Relaxed structures: amorphous Zr58Hf42 oxynitride with 30% N

A learned potential made each cell by melting and quenching, and DFT then relaxed it at 0 K.

A cell of the glass, with its volume free (Hf16N20O46Zr22), relaxed in r2SCAN+rVV10:
104
Lattice="10.9568 0 0 0 10.9568 0 0 0 10.9568" pbc="T T T"
Zr 5.421 8.408 0.047
Zr 8.597 2.328 0.142
Hf 6.384 4.769 0.06
O 3.463 1.452 0.208
O 10.345 5.903 0.334
Hf 0.555 7.657 0.36
O 2.644 7.12 0.517
N 2.101 4.411 0.752
Hf 8.421 10.114 0.794
O 10.589 2.637 0.898
O 7.496 6.576 0.91
O 3.818 9.664 0.892
O 5.705 2.165 1.118
N 7.938 3.923 1.28
Hf 3.662 3.23 1.404
Zr 5.133 0.284 1.588
N 6.619 9.515 1.575
O 1.389 0.047 1.727
N 8.383 1.155 1.841
N 5.29 4.55 1.956
O 5.001 7.42 1.986
Hf 10.669 0.959 2.126
Zr 8.986 5.335 2.28
O 0.87 8.102 2.254
Zr 3.079 8.153 2.294
N 9.635 10.079 2.543
O 3.665 1.489 2.682
Zr 6.862 2.913 2.891
Zr 6.862 7.915 2.923
O 8.854 7.306 2.977
O 6.129 0.778 3.272
O 10.613 4.463 3.305
O 2.94 3.944 3.47
Zr 4.669 5.391 3.611
Zr 8.033 0.14 3.809
N 2.953 6.669 3.794
Zr 10.29 8.589 3.85
O 3.759 9.291 3.911
O 10.598 1.572 3.984
N 8.072 4.517 3.959
Zr 1.367 5.244 4.066
O 6.186 6.504 4.326
O 5.376 3.407 4.433
Zr 3.495 2.215 4.478
N 6.977 9.27 4.589
O 1.003 9.588 4.654
N 7.84 2.015 4.793
O 0.515 7.02 4.783
Zr 9.6 3.238 4.98
Zr 2.39 8.139 5.305
O 9.444 10.074 5.258
O 2.002 1.381 5.497
Zr 5.048 9.724 5.477
O 4.743 0.877 5.569
O 9.137 7.366 5.58
Hf 0.267 0.267 5.655
Zr 7.679 5.716 5.66
N 1.173 4.778 5.998
Zr 6.14 2.401 6.201
N 4.21 7.936 6.419
O 3.83 3.079 6.506
Hf 8.075 8.91 6.507
O 3.079 10.118 6.491
O 10.321 1.966 6.552
N 9.305 4.758 6.611
O 6.623 4.314 6.849
Zr 10.678 6.487 6.754
O 6.993 7.194 7.059
O 1.473 7.726 7.131
O 6.317 9.906 7.178
Hf 3.168 1.084 7.298
O 7.667 1.868 7.518
Zr 2.44 4.248 7.473
N 0.63 10.697 7.593
Hf 5.182 7.111 7.946
O 8.757 10.19 7.909
O 5.19 1.46 8.015
Hf 8.163 3.783 8.232
O 3.834 5.637 8.171
Hf 2.641 9.071 8.217
N 9.781 7.615 8.326
Hf 0.106 1.617 8.423
N 1.9 2.459 8.384
Zr 7.062 0.191 8.648
Hf 10.449 9.526 9.012
O 3.138 10.916 8.992
O 1.45 5.226 9.183
O 4.304 8.467 9.184
O 9.845 3.129 9.333
O 7.77 5.402 9.398
N 6.981 2.935 9.832
O 7.094 8.57 9.793
N 1.38 8.957 9.904
Hf 5.081 2.079 9.955
Hf 8.535 7.188 10.018
O 8.522 0.395 10.136
O 0.22 0.496 10.171
Hf 3.257 5.585 10.254
O 5.252 6.449 10.271
O 5.813 0.088 10.376
N 4.435 3.938 10.446
Zr 0.44 4.199 10.714
Zr 2.088 10.859 10.823
N 9.738 8.705 10.912

A cell of the glass, with its volume free (Hf16N20O46Zr22), relaxed in r2SCAN+rVV10:
104
Lattice="10.9589 0 0 0 10.9589 0 0 0 10.9589" pbc="T T T"
O 8.7 5.761 0.038
Zr 9.052 1.388 0.231
N 6.084 5.817 0.177
N 1.067 9.817 0.333
O 2.285 1.373 0.494
Zr 2.208 7.98 0.582
N 9.016 8.318 0.668
O 4.968 0.792 0.872
N 6.242 8.448 0.873
Zr 7.563 4.299 1.038
N 5.76 3.153 1.161
Hf 10.094 6.565 1.285
N 1.792 4.055 1.422
O 8.237 0.014 1.736
O 10.644 1.479 1.708
Zr 3.669 2.899 1.662
Zr 1.531 0.12 1.956
Zr 5.38 6.663 1.964
O 3.444 7.193 1.963
O 8.201 2.539 2.058
O 9.775 4.581 2.217
Zr 6.34 1.364 2.447
Hf 7.612 9.012 2.39
O 0.817 7.251 2.645
Hf 0.425 3.366 2.752
O 4.119 4.898 2.795
O 2.015 1.933 3.119
O 6.962 4.949 3.057
O 9.013 7.298 3.078
O 6.01 10.304 3.112
O 2.99 10.315 3.248
O 0.167 10.313 3.257
Hf 9.384 0.607 3.365
Hf 2.452 6.003 3.442
N 6.216 7.747 3.469
N 4.836 2.196 3.647
Zr 10.51 8.502 3.919
O 8.836 9.68 3.986
Zr 8.485 3.48 4.069
N 7.67 1.358 4.192
O 10.201 2.375 4.199
O 0.987 4.688 4.244
Zr 4.659 9.231 4.278
Hf 7.495 6.465 4.519
O 3.287 7.499 4.502
Zr 5.05 4.118 4.553
Zr 2.783 0.868 4.815
O 8.954 5.164 5.14
O 3.218 4.972 5.243
O 6.95 3.372 5.417
Zr 6.139 1.356 5.552
N 5.962 5.684 5.644
N 4.448 10.956 5.576
O 10.893 7.958 5.757
N 1.421 10.719 5.876
O 8.11 7.687 6.03
O 2.246 2.382 6.26
Hf 1.391 4.265 6.28
N 5.1 8.462 6.282
Zr 3.995 6.647 6.391
O 4.886 2.975 6.485
N 6.721 0.137 7.047
O 9.69 0.386 7.018
O 10.845 3.01 7.083
Zr 9.606 6.907 7.142
Zr 1.397 8.977 7.093
Hf 0.562 1.039 7.227
Zr 6.659 4.364 7.256
N 2.267 7.099 7.256
O 0.037 5.428 7.373
Zr 6.586 7.751 7.508
Hf 4.889 10.228 7.561
O 8.091 2.638 7.876
O 8.383 5.287 7.939
O 2.593 4.511 7.964
Hf 3.634 2.644 8.141
N 5.442 6.127 8.118
Hf 8.187 0.654 8.22
O 3.031 9.596 8.208
O 0.046 7.911 8.376
Zr 9.738 3.801 8.579
O 0.705 10.388 8.592
O 8.496 7.798 8.707
O 1.84 1.775 8.798
O 5.534 3.612 8.818
Hf 1.354 6.271 8.937
N 4.384 0.834 9.02
N 6.046 9.017 9.032
O 0.388 4.618 9.711
Zr 2.427 10.863 9.739
Hf 4.599 5.315 9.811
O 10.427 2.301 9.942
O 9.339 10.777 9.898
O 3.042 6.588 10.125
Zr 10.415 9.046 10.123
O 7.053 0.622 10.203
Zr 5.746 2.178 10.319
N 3.577 3.412 10.313
O 7.954 3.045 10.449
Hf 1.487 3.134 10.52
Hf 7.476 7.418 10.478
Hf 5.503 10.002 10.745
N 0.498 7.151 10.782
O 3.58 9.447 10.868

A cell of the glass, with its volume free (Hf15N18O43Zr20), relaxed in r2SCAN+rVV10:
96
Lattice="10.7557 0 0 0 10.7557 0 0 0 10.7557" pbc="T T T"
N 5.413 2.344 0.01
N 4.67 10.404 0.09
N 4.047 7.719 0.563
O 1.774 10.689 0.621
O 8.035 4.023 0.686
Hf 10.031 4.387 0.96
Hf 6.619 5.504 0.964
Zr 10.592 7.435 1.021
N 4.58 5.041 1.241
O 6.964 9.423 1.278
Zr 6.102 0.619 1.45
O 10.478 2.368 1.469
Hf 3.345 9.54 1.527
Hf 2.754 6.261 1.55
Zr 1.716 1.987 1.92
N 0.536 5.783 1.963
O 2.338 4.085 2.217
O 8.058 6.557 2.163
O 7.693 1.462 2.332
O 1.887 8.176 2.328
O 9.792 8.656 2.464
O 3.964 2.129 2.554
N 4.852 10.154 2.853
O 2.193 0.052 3.014
O 6.303 4.479 3
Zr 7.738 8.613 2.97
O 9.438 4.229 3.143
Zr 4.285 4.106 3.165
Hf 9.349 2.051 3.284
O 3.583 6.146 3.457
Hf 0.658 9.484 3.457
O 10.131 0.232 3.724
N 0.966 2.37 3.73
Hf 0.858 4.549 3.783
Hf 3.911 0.746 4
Hf 7.697 5.49 3.973
N 6.507 7.348 4.16
Zr 4.572 7.268 4.843
N 7.819 9.734 4.845
O 2.882 3.824 4.887
O 5.442 1.615 4.958
O 8.358 1.634 5.072
O 8.826 6.94 5.071
N 0.844 5.984 5.265
N 0.411 9.151 5.375
O 10.439 3.639 5.468
O 2.855 0.551 5.763
Zr 1.371 2.171 5.808
N 7.844 4.446 5.81
O 3.075 8.342 5.776
Zr 9.649 10.466 5.812
Zr 6.528 0.387 5.989
N 4.978 5.733 6.074
Zr 7.392 8.117 6.066
O 5.515 9.233 6.114
Zr 9.753 5.503 6.229
Hf 1.255 7.591 6.431
Zr 8.914 2.684 6.739
Hf 3.198 4.685 6.758
N 10.637 1.304 6.857
Zr 3.563 9.881 7.16
Zr 6.41 4.846 7.347
O 8.996 9.033 7.312
O 8.052 0.708 7.36
N 1.721 3.422 7.552
O 7.559 6.543 7.608
O 5.096 0.486 7.723
O 10.435 6.818 7.737
N 2.321 6.178 7.811
O 9.794 4.261 7.925
O 7.27 3.035 8.042
O 4.502 3.908 8.08
O 1.918 8.768 8.144
N 2.418 0.412 8.64
O 4.527 8.443 8.647
Zr 1.123 2.089 8.949
Zr 0.639 5.225 8.878
O 7.217 9.057 9.041
Zr 8.692 7.387 9.105
Hf 8.602 10.489 9.051
Hf 2.982 7.379 9.342
O 10.422 0.642 9.473
Zr 4.218 1.069 9.497
Zr 1.017 9.892 9.698
O 6.165 4.756 9.776
Hf 7.191 2.851 10.028
O 9.772 8.94 10.022
O 0.353 3.632 10.156
Zr 4.157 4.061 10.241
O 7.617 0.897 10.309
O 2.765 2.489 10.328
O 2.51 5.501 10.309
N 9.866 6.075 10.346
Hf 5.733 8.639 10.364
O 7.077 7.05 10.51
O 1.421 7.959 10.54

A cell of the glass, with its volume free (Hf16N20O46Zr22), relaxed in r2SCAN+rVV10:
104
Lattice="10.9582 0 0 0 10.9582 0 0 0 10.9582" pbc="T T T"
O 9.833 6.498 0.092
Zr 1.304 2.313 0.297
N 10.546 0.977 0.374
Zr 3.614 4.878 0.411
O 6.368 10.561 0.352
N 7.407 2.241 1.046
O 10.471 3.691 0.966
Hf 2.288 8.188 0.998
O 4.709 3.266 1.103
Hf 8.297 7.428 1.058
Zr 10.372 9.993 1.252
N 2.185 3.889 1.489
O 5.005 5.809 1.505
O 4.419 0.657 1.613
Hf 6.484 3.988 1.778
Zr 9.3 2.036 1.864
Hf 6.42 0.633 2.125
O 7.717 5.8 2.128
O 1.882 1.318 2.161
O 1.224 6.776 2.223
O 6.783 8.35 2.257
O 3.868 8.477 2.288
O 8.432 10.947 2.289
O 1.113 9.488 2.438
Zr 0.435 4.775 2.515
N 9.543 8.434 2.509
Zr 3.506 2.468 2.663
Hf 5.767 6.789 3.015
O 5.742 2.342 3.248
O 10.504 1.056 3.326
N 8.976 3.424 3.344
O 6.201 4.891 3.724
Zr 0.183 7.856 3.67
Zr 8.01 9.213 3.715
O 10.159 6.025 3.769
Zr 1.408 0.224 3.889
N 6.274 10.524 3.981
O 3.74 4.086 4.081
Hf 8.233 5.193 4.146
Zr 4.401 9.192 4.12
N 0.662 3.924 4.335
O 3.194 1.271 4.423
N 4.601 7.206 4.646
O 7.578 7.253 4.554
Hf 10.155 2.469 4.834
O 1.632 6.696 4.932
O 0.106 9.678 4.943
Hf 5.498 3.331 5.045
N 2.676 9.746 5.014
Hf 3.384 5.719 5.373
O 7.396 3.755 5.547
O 0.655 1.161 5.702
Hf 0.131 5.339 5.832
N 8.275 9.527 5.825
Zr 6.82 0.149 5.889
O 8.792 1.133 5.907
O 8.965 5.615 6.004
O 10.567 7.478 6.034
Zr 3.617 0.403 6.289
O 5.151 9.838 6.276
N 5.364 1.681 6.37
Zr 1.604 8.442 6.387
O 4.554 4.467 6.514
Zr 10.056 10.57 6.528
Hf 8.38 7.531 6.643
N 10.267 3.502 6.721
O 1.852 4.644 6.924
N 3.033 7.169 7.108
Zr 8.315 4.115 7.361
O 6.508 7.394 7.445
O 2.905 1.879 7.493
Hf 1.007 2.615 7.512
O 2.902 9.881 7.73
Zr 4.714 8.281 7.814
Hf 4.575 3.04 8.035
O 0.448 9.032 7.977
N 0.155 0.634 8.179
O 8.853 8.808 8.287
N 6.439 3.855 8.362
N 8.601 5.872 8.524
Zr 2.455 5.895 8.629
N 0.446 6.213 8.834
N 7.911 0.713 9.118
O 4.621 6.667 9.124
O 5.429 9.763 9.059
O 8.839 3.269 9.32
Zr 6.574 5.945 9.266
Zr 1.586 10.28 9.303
N 0.549 3.123 9.448
O 3.456 4.177 9.407
Hf 10.322 7.903 9.445
Zr 9.823 1.452 9.464
O 5.113 1.702 9.552
Zr 7.387 9.752 9.663
Zr 10.185 4.849 9.838
Hf 6.955 2.513 9.922
O 2.521 0.962 10.266
O 7.065 7.566 10.43
O 3.207 9.414 10.545
Hf 4.452 0.034 10.627
N 0.632 9.017 10.719
O 6.787 4.567 10.816
O 2.545 6.539 10.782
O 8.994 9.151 10.91

A cell of the glass, with its volume free (Hf14N18O43Zr21), relaxed in r2SCAN+rVV10:
96
Lattice="10.441 0 0 0 10.441 0 0 0 10.441" pbc="T T T"
N 6.991 4.699 0.145
Zr 1.01 7.099 0.237
O 4.897 8.003 0.207
O 7.01 9.748 0.263
O 7.55 1.904 0.488
O 4.275 5.306 0.479
N 10.362 8.814 0.645
O 1.15 5.018 0.704
O 2.475 2.751 0.976
O 5.323 2.553 1.177
O 4.761 10.361 1.219
N 9.275 3.686 1.287
Hf 8.398 8.241 1.275
O 9.549 6.377 1.387
O 1.157 0.476 1.82
Zr 6.562 0.737 1.838
Zr 3.128 0.998 1.82
Zr 9.678 1.698 1.923
Zr 3.691 4.144 1.902
Hf 7.258 3.68 1.972
O 8.566 10.309 2.042
O 6.607 7.193 2.148
Hf 4.887 8.455 2.172
O 1.627 7.337 2.261
Hf 0.15 4.847 2.554
Hf 0.713 9.152 2.747
O 3.157 9.557 2.979
O 6.316 9.566 3.116
N 7.728 1.938 3.229
O 5.398 4.098 3.16
O 4.208 6.816 3.206
O 9.155 8.231 3.219
N 2.277 4.65 3.43
N 0 2.911 3.468
N 3.519 1.89 3.599
N 8.022 4.916 3.664
Hf 6.053 5.983 3.675
O 10.191 10.387 4.098
Zr 2.368 6.64 4.197
O 0.25 6.053 4.309
Zr 8.204 10.05 4.263
O 1.473 8.62 4.696
Zr 1.572 2.953 4.75
Zr 8.67 3.095 4.782
Zr 8.893 6.898 4.757
Zr 4.814 2.962 5.003
Hf 3.25 10.331 4.985
N 6.758 6.984 5.218
O 1.571 0.991 5.393
O 4.021 8.395 5.588
O 6.641 10.077 5.563
O 4.95 5.056 5.663
N 6.782 3.1 5.877
N 8.89 8.667 5.865
O 8.893 1.21 5.954
N 4.575 1.092 6.068
N 0.036 3.635 6.145
Hf 0.284 9.718 6.098
O 2.346 6.061 6.237
O 3.131 3.236 6.266
Zr 6.823 5.329 6.645
Hf 5.946 8.462 6.556
O 8.883 5.917 6.679
Zr 6.688 1.225 6.876
O 0.562 7.692 7.04
O 2.251 9.907 7.077
Hf 0.416 5.526 7.209
Zr 2.756 7.924 7.444
Zr 3.731 4.806 7.516
Hf 9.924 2.274 7.62
Zr 3.36 1.378 7.851
N 6.747 7.005 7.859
O 4.512 9.049 7.944
Zr 8.808 7.976 7.969
O 7.179 9.654 8.106
N 9.871 10.005 8.208
O 5.717 4.522 8.276
O 4.128 6.616 8.276
N 7.919 2.175 8.42
N 1.311 1.799 8.473
O 1.933 5.14 8.519
N 5.41 1.243 8.681
O 10.09 3.998 8.796
O 3.597 3.213 8.926
O 10.103 6.549 9.041
O 1.984 8.275 9.365
Hf 8.296 0.463 9.475
Hf 6.112 2.937 9.614
Hf 5.112 9.852 9.611
Zr 1.004 10.245 9.597
Zr 1.639 3.484 9.683
Zr 5.821 6.349 9.743
O 3.119 0.247 9.75
O 7.85 7.225 10.048
Zr 8.976 5.146 10.249
O 10.011 1.161 10.365

A cell of the glass, with its volume free (Hf16N20O46Zr22), relaxed in r2SCAN+rVV10:
104
Lattice="10.9145 0 0 0 10.9145 0 0 0 10.9145" pbc="T T T"
N 4.937 6.974 0.014
Zr 0.1 5.567 0.185
Hf 7.321 0.553 0.409
Zr 8.801 8.523 0.395
Zr 1.436 10.018 0.418
O 6.002 2.187 0.678
Zr 9.968 2.375 0.758
O 3.411 3.46 0.839
O 2.058 6.027 0.865
O 10.677 9.054 1.158
O 2.432 0.789 1.324
Zr 6.261 5.976 1.313
N 5.482 10.294 1.417
Zr 4.488 1.184 1.676
O 0.234 3.81 1.688
N 7.725 7.389 1.82
O 8.369 1.66 1.89
O 10.387 6.511 1.923
O 8.121 10.103 1.877
Hf 3.056 4.947 2.226
O 7.913 4.628 2.356
N 2.193 9.338 2.39
N 0.013 1.27 2.573
N 5.06 4.864 2.67
O 5.097 7.448 2.85
Hf 0.527 8.108 2.814
O 5.969 1.455 3.22
Zr 6.775 8.86 3.166
Hf 8.867 6.159 3.288
Hf 9.307 0.247 3.367
Hf 1.722 0.261 3.395
Zr 7.249 3.017 3.398
O 3.538 1.403 3.647
Hf 0.133 3.058 3.644
O 2.073 3.91 3.555
N 1.965 6.801 3.676
Zr 3.515 8.402 3.768
O 0.031 9.832 3.867
O 9.068 2.389 4.24
O 7.295 6.931 4.348
O 10.27 4.863 4.38
O 10.162 7.457 4.381
O 8.276 9.453 4.362
Zr 5.547 5.91 4.483
N 5.216 9.492 4.582
O 6.883 4.273 4.92
Zr 5.207 0.588 4.984
N 1.179 1.854 5.104
O 2.554 10.149 5.051
Hf 2.92 2.995 5.174
Zr 0.821 6.097 5.235
O 9.601 0.233 5.399
O 4.426 4.341 5.443
N 4.066 7.068 5.499
O 6.855 1.748 5.555
Zr 9.893 9.096 5.779
N 4.165 1.816 6.352
Zr 8.81 1.787 6.376
N 1.891 4.572 6.438
Hf 5.925 3.328 6.605
Zr 1.759 0.514 6.663
Zr 4.529 8.824 6.699
N 0.425 7.518 6.775
O 5.711 10.624 7.049
Zr 3.637 5.689 7.06
O 0.272 10.207 7.209
O 7.841 3.314 7.411
O 5.646 5.275 7.353
O 8.852 8.522 7.466
O 6.149 8.096 7.603
O 8.389 0.332 7.693
O 10.427 1.99 7.685
N 3.108 10.13 7.702
Zr 0.864 3.525 7.956
N 3.482 7.429 8.134
O 10.134 4.779 8.168
Hf 4.351 0.846 8.323
Zr 9.903 6.804 8.273
Zr 1.646 8.668 8.255
N 2.221 1.87 8.356
Hf 7.248 9.688 8.352
O 5.533 2.624 8.543
O 7.986 5.999 8.494
Hf 10.063 0.256 9.041
Zr 6.098 6.498 9.018
Hf 8.245 4.06 9.257
O 3.863 4.971 9.276
O 1.011 6.728 9.401
O 0.323 9.539 9.571
O 5.791 10.619 9.589
O 1.168 3.941 9.935
O 6.922 8.265 10.002
O 8.486 2.005 10.129
Hf 3.036 6.724 10.111
N 8.521 10.239 10.098
O 3.985 1.413 10.315
Hf 4.995 3.476 10.267
O 9.629 6.986 10.297
N 6.584 4.774 10.39
N 2.903 8.903 10.405
Zr 2.073 2.187 10.479
N 0.295 1.096 10.596
O 9.52 4.251 10.776
Hf 4.965 9.11 10.77
